Relaxed structures: amorphous Si77Mg15Al8 oxide

A learned potential made each cell by melting and quenching, and DFT then relaxed it at 0 K.

A cell of the glass, with its volume free (Al2Mg6O65Si28), relaxed in r2SCAN+rVV10:
101
Lattice="11.1471 0 0 0 11.1471 0 0 0 11.1471" pbc="T T T"
O 3.826 6.926 0.542
O 2.665 4.174 0.613
Si 10.115 0.941 0.734
Si 5.463 6.779 0.7
Si 0.429 7.401 0.693
O 8.039 8.486 0.681
O 4.565 10.374 0.69
O 5.851 1.485 0.838
O 9.903 10.471 0.836
O 5.791 5.196 0.874
O 8.702 1.67 0.988
Si 9.223 9.144 1.514
O 2.092 10.968 1.507
O 10.39 7.984 1.611
Si 7.258 1.713 1.655
O 1.505 6.789 1.84
O 0.017 1.452 1.858
Si 3.533 10.312 1.922
Si 3.078 7.274 1.965
Si 2.863 3.726 2.096
O 5.874 7.566 2.065
O 7.072 3.223 2.23
Si 5.926 4.322 2.235
O 3.115 8.808 2.273
Si 1.435 0.972 2.411
O 2.578 2.128 2.415
O 4.503 3.559 2.527
O 7.263 0.71 2.942
O 8.593 9.51 2.958
O 2.115 4.514 3.248
O 3.835 6.494 3.159
O 4.067 10.984 3.292
Mg 4.394 1.732 3.362
O 6.195 5.369 3.444
Al 0.941 5.744 3.418
Si 5.42 6.793 3.44
O 10.59 4.912 3.546
Si 8.226 10.852 3.789
O 1.196 0.507 3.96
O 9.659 0.322 4.175
O 1.192 7.109 4.385
Si 10.129 3.968 4.746
O 10.814 2.489 4.803
O 8.498 3.913 4.751
O 5.645 7.576 4.788
Si 11.004 0.892 4.85
O 7.378 10.577 5.128
O 3.927 1.766 5.229
Mg 3.471 10.799 5.249
O 5.925 3.468 5.537
O 2.894 8.899 5.611
Si 1.701 7.811 5.717
Si 7.348 4.189 5.862
O 10.738 4.606 6.14
O 7.075 5.77 6.115
Si 6.329 7.198 6.226
O 0.205 0.189 6.264
Si 4.604 2.801 6.268
O 0.422 8.645 6.311
O 7.39 8.351 6.458
O 2.361 6.529 6.615
Si 7.739 9.9 6.556
O 3.585 4.034 6.728
O 9.311 9.878 6.831
Si 10.909 9.949 7.036
O 4.35 10.58 7.044
O 8.032 3.557 7.194
O 5.209 7.262 7.377
Mg 3.812 8.7 7.382
O 5.216 1.919 7.502
Si 2.763 5.236 7.507
Si 10.984 4.186 7.658
O 6.847 10.754 7.675
Si 5.34 0.343 7.918
O 10.83 2.662 8.108
O 1.309 4.682 8.181
O 9.777 4.996 8.521
O 9.18 0.627 8.558
O 0.299 9.954 8.573
Si 8.181 4.169 8.692
O 0.068 7.403 8.743
O 2.566 8.507 8.775
O 3.528 5.532 8.91
Mg 5.404 6.102 8.921
O 6.938 5.031 9.044
O 8.093 8.591 9.132
Si 9.839 1.885 9.171
Si 1.055 8.617 9.197
Mg 8.106 10.47 9.331
O 5.063 0.351 9.52
Al 10.24 6.324 9.623
O 8.71 2.998 9.659
Mg 2.154 5.226 10.301
Si 7.829 7.731 10.411
O 10.713 1.485 10.495
O 8.791 6.454 10.509
O 6.174 7.282 10.488
O 0.3 6.027 10.942
O 0.997 8.565 10.886
O 7.134 10.735 10.92
Si 5.666 0.121 11.022

A cell of the glass, with its volume free (Al4Mg5O65Si27), relaxed in r2SCAN+rVV10:
101
Lattice="11.3343 0 0 0 11.3343 0 0 0 11.3343" pbc="T T T"
O 5.499 7.76 0
Si 7.071 7.275 0.147
O 5.175 0.982 0.319
O 7.772 8.883 0.257
O 0.877 6.15 0.42
O 7.426 2.311 0.48
O 0.784 10.22 0.526
Mg 8.691 0.984 0.587
Si 5.866 2.407 0.737
O 1.033 3.24 0.705
O 3.429 10.383 0.752
O 10.708 1.238 0.907
O 9.725 5.432 0.938
O 2.373 8.123 1.299
Si 2.093 9.724 1.36
O 7.438 6.6 1.563
Si 0.37 2.331 1.798
Si 1.433 6.846 1.761
O 4.774 6.071 1.857
Si 7.79 9.447 1.886
Mg 4.852 8.059 2.026
O 8.035 11.12 2.042
Si 8.616 5.632 2.103
O 5.47 2.591 2.327
O 9.24 8.865 2.301
O 6.418 9.04 2.489
O 2.224 5.736 2.609
O 0.218 7.532 2.587
O 1.246 1.321 2.669
O 8.052 4.253 2.709
O 10.946 3.233 2.922
O 1.917 10.162 2.906
O 3.708 0.737 3.044
Si 3.786 5.992 3.056
Si 10.108 7.837 3.206
O 9.302 6.435 3.36
Si 2.237 0.324 3.454
Si 7.663 0.376 3.6
Si 4.977 1.605 3.553
O 3.739 7.591 3.669
O 6.098 0.424 3.751
O 8.252 1.884 3.835
Si 8.106 3.492 4.138
Si 11.079 3.557 4.513
O 4.136 5.323 4.508
O 8.306 10.563 4.53
O 10.218 8.573 4.619
O 4.708 2.34 4.909
O 9.532 3.975 4.89
O 10.744 11.137 4.86
O 1.933 0.403 5.044
O 0.732 4.738 4.962
Si 9.677 9.988 5.186
O 7.115 4.109 5.263
Al 3.747 6.944 5.308
O 0.102 2.269 5.401
Si 0.465 0.727 5.648
Mg 5.107 4.018 5.553
O 2.268 6.589 6.12
O 5.137 7.361 6.201
Si 1.616 5.137 6.308
Mg 8.614 5.129 6.287
O 2.758 4.01 6.613
O 9.445 9.649 6.734
O 8.535 6.976 7.009
O 6.957 9.141 7.038
O 0.303 0.376 7.203
Si 5.535 8.428 7.307
Si 8.435 8.562 7.392
O 4.332 9.514 7.508
O 0.579 5.137 7.555
Al 3.159 3.084 8.009
O 9.409 4.495 7.957
O 2.365 1.569 8.244
O 4.84 3.605 8.38
Si 1.31 0.384 8.455
Si 10.892 4.482 8.636
O 1.983 10.246 8.57
O 5.731 7.662 8.73
Mg 8.805 6.266 8.873
Si 3.496 9.767 8.873
O 8.825 8.561 8.964
O 0.224 3.239 9.386
O 2.837 3.761 9.71
O 10.563 5.705 9.746
O 3.45 8.362 9.731
O 4.222 10.936 9.713
O 0.384 0.583 9.807
Si 4.44 4.197 9.867
Si 4.708 7.356 9.937
O 4.366 5.804 9.964
O 7.612 6.423 10.302
Al 1.587 2.757 10.466
Al 9.257 9.032 10.55
O 9.669 10.715 10.939
O 2.579 1.339 10.996
Si 3.815 0.331 11.12
O 5.166 3.57 11.146
O 10.287 7.828 11.181
Si 11.169 11.328 11.201
Si 10.686 6.282 11.258

A cell of the glass, with its volume free (Al4Mg5O65Si27), relaxed in r2SCAN+rVV10:
101
Lattice="11.2106 0 0 0 11.2106 0 0 0 11.2106" pbc="T T T"
Si 7.835 5.667 0.364
Si 3.888 3.932 0.554
Al 8.237 8.651 0.595
O 5.295 3.117 0.739
O 4.138 5.502 0.794
Si 10.582 5.316 1.019
O 4.873 9.776 0.983
O 9.047 4.854 1.102
O 6.919 0.974 1.242
Mg 3.578 0.031 1.275
O 6.658 5.878 1.427
O 0.25 4.083 1.523
O 2.769 3.332 1.561
O 9.621 9.021 1.682
Si 5.797 2.058 1.848
Si 5.146 5.921 2.027
O 10.831 6.61 1.966
O 7.096 8.761 1.993
Si 5.459 8.918 2.183
O 4.811 7.469 2.412
O 4.534 1.321 2.485
Si 1.481 3.68 2.463
Si 10.676 8.099 2.494
Al 7.981 1.195 2.737
O 9.665 1.498 2.777
O 0.932 8.704 2.754
O 2.636 10.813 2.898
O 6.833 2.549 3.058
O 1.049 2.274 3.166
O 4.99 4.894 3.203
O 1.795 4.948 3.43
Mg 8.296 9.17 3.505
O 5.244 9.834 3.519
Si 11.011 1.329 3.64
Si 1.48 9.985 3.603
O 0.19 10.962 3.723
O 7.646 11 3.783
O 9.846 8.082 3.971
Mg 3.837 0.597 4.197
Mg 5.971 3.762 4.305
Si 6.264 10.533 4.601
Si 1.722 5.73 4.86
O 2.812 6.937 5.047
O 2.08 9.492 5.047
O 0.28 6.455 5.051
O 10.806 1.701 5.189
O 5.466 0.486 5.273
O 6.881 9.142 5.327
Si 10.227 7.35 5.417
O 9.692 4.036 5.587
O 7.135 4.562 5.638
O 2.835 1.631 5.773
O 4.642 3.932 5.791
O 8.935 6.497 5.854
Si 2.914 8.343 5.869
O 1.874 4.579 5.951
Al 3.074 3.405 6.147
O 4.426 8.883 6.129
Si 10.072 2.621 6.246
Si 8.558 4.979 6.26
O 5.771 6.724 6.334
Si 5.931 8.295 6.461
O 10.43 8.533 6.482
Al 5.704 5.039 6.632
O 8.76 1.836 6.795
Si 2.639 1.205 7.344
O 2.25 8.16 7.33
O 11.042 2.872 7.516
O 3.816 0.338 7.94
O 1.191 0.7 7.856
O 2.779 2.834 7.887
O 8.484 4.743 7.867
O 6.608 8.642 7.867
Si 10.326 8.449 8.127
O 5.905 4.415 8.222
Si 8.478 1.33 8.322
O 7.709 11.159 8.272
O 10.717 6.866 8.441
Si 0.143 1.717 8.616
O 8.924 8.941 8.656
O 0.366 9.312 8.744
O 1.425 4.935 8.826
Si 1.867 8.663 8.828
Si 7.33 4.107 8.875
Si 7.377 9.676 8.903
O 9.947 1.086 9.063
O 7.659 2.51 9.073
Si 2.117 3.558 9.263
O 5.649 10.282 9.346
Si 0.605 6.2 9.44
Si 4.126 10.791 9.366
O 2.972 9.634 9.457
O 1.017 2.463 9.774
O 1.713 7.344 9.774
O 3.33 3.738 10.265
O 7.393 4.785 10.318
O 7.616 9.732 10.592
O 4.05 0.537 10.665
O 11.057 5.675 10.743
O 8.414 7.095 11.141
Mg 6.102 10.909 11.155

A cell of the glass, with its volume free (Al4Mg5O65Si27), relaxed in r2SCAN+rVV10:
101
Lattice="11.1364 0 0 0 11.1364 0 0 0 11.1364" pbc="T T T"
O 7.788 5.328 0.059
O 5.703 7.714 0.291
Si 3.525 1.1 0.444
O 2.163 4.142 0.446
O 3.425 10.617 0.392
O 8.1 10.585 0.399
O 7.653 2.091 0.621
O 4.999 1.66 0.73
Al 4.224 6.966 0.717
Mg 9.321 5.761 0.944
Al 0.902 5.175 1.09
Si 0.118 10.379 1.301
O 2.526 1.533 1.637
O 3.487 8.206 1.708
Si 3.048 9.721 1.709
O 9.991 9.47 1.819
O 1.211 6.613 1.947
O 1.422 9.645 1.935
Si 8.402 9.983 1.868
O 10.572 4.671 2.009
O 0.039 0.678 2.079
O 4.242 5.862 2.207
O 7.506 8.786 2.458
Si 1.307 1.497 2.648
O 9.264 6.904 2.576
O 9.274 2.573 2.665
O 8.258 0.065 2.902
Mg 11.084 7.896 2.915
O 3.749 10.423 2.993
O 0.835 2.945 3.08
Si 10.457 3.559 3.131
Mg 2.721 6.976 3.141
O 6.63 6.35 3.175
Si 7.885 7.397 3.248
Si 8.42 1.51 3.53
Si 5.2 5.697 3.522
O 4.348 1.808 3.65
O 7.007 2.158 3.897
O 1.848 0.745 4.012
Si 3.509 0.472 4.051
O 5.358 4.191 4.081
O 1.573 7.851 4.339
Si 5.549 2.613 4.418
O 10.76 9.432 4.547
O 10.234 3.823 4.722
O 4.28 6.545 4.694
O 8.065 7.627 4.845
O 9.417 1.276 4.85
Mg 0.147 0.08 5.234
Si 0.671 8.574 5.441
O 3.892 0.091 5.531
Si 10.009 2.551 5.743
O 5.454 2.211 5.981
O 0.209 1.86 6.302
Si 4.658 7.006 6.284
Si 7.723 6.967 6.279
O 1.348 9.851 6.342
O 6.172 6.475 6.369
O 8.566 5.612 6.536
O 0.122 7.483 6.475
O 4.62 8.613 6.477
Si 4.515 1.074 6.723
O 8.882 2.996 6.789
O 8.008 8.082 7.39
O 5.459 11.062 7.448
O 3.312 1.774 7.458
O 3.684 6.387 7.47
Si 8.799 4.409 7.574
Mg 1.477 1.909 7.793
Si 4.766 9.626 7.779
Si 1.715 9.959 7.97
O 10.303 4.579 8.175
Al 0.327 7.363 8.164
O 3.282 10.094 8.225
O 0.858 0.147 8.44
O 9.582 9.764 8.632
O 7.717 4.269 8.722
O 1.37 5.905 8.694
Si 8.867 8.343 8.752
O 1.259 8.657 8.751
Si 3.118 5.928 8.934
O 5.465 8.773 8.948
O 9.961 7.173 8.974
O 3.416 4.349 9.19
O 1.091 3.338 9.304
Si 0.249 4.771 9.304
O 6.108 6.213 9.345
Al 10.539 10.939 9.44
O 6.685 1.09 9.853
O 9.457 1.091 9.903
Si 6.262 7.753 9.94
Si 6.9 4.916 9.973
O 7.81 8.227 9.976
Si 2.526 3.438 10.194
O 2.988 1.894 10.272
O 3.384 6.686 10.313
O 5.858 3.712 10.43
Si 8.1 0.867 10.703
O 10.97 5.276 10.765
O 0.208 10.478 10.89
Si 6.216 2.235 10.958
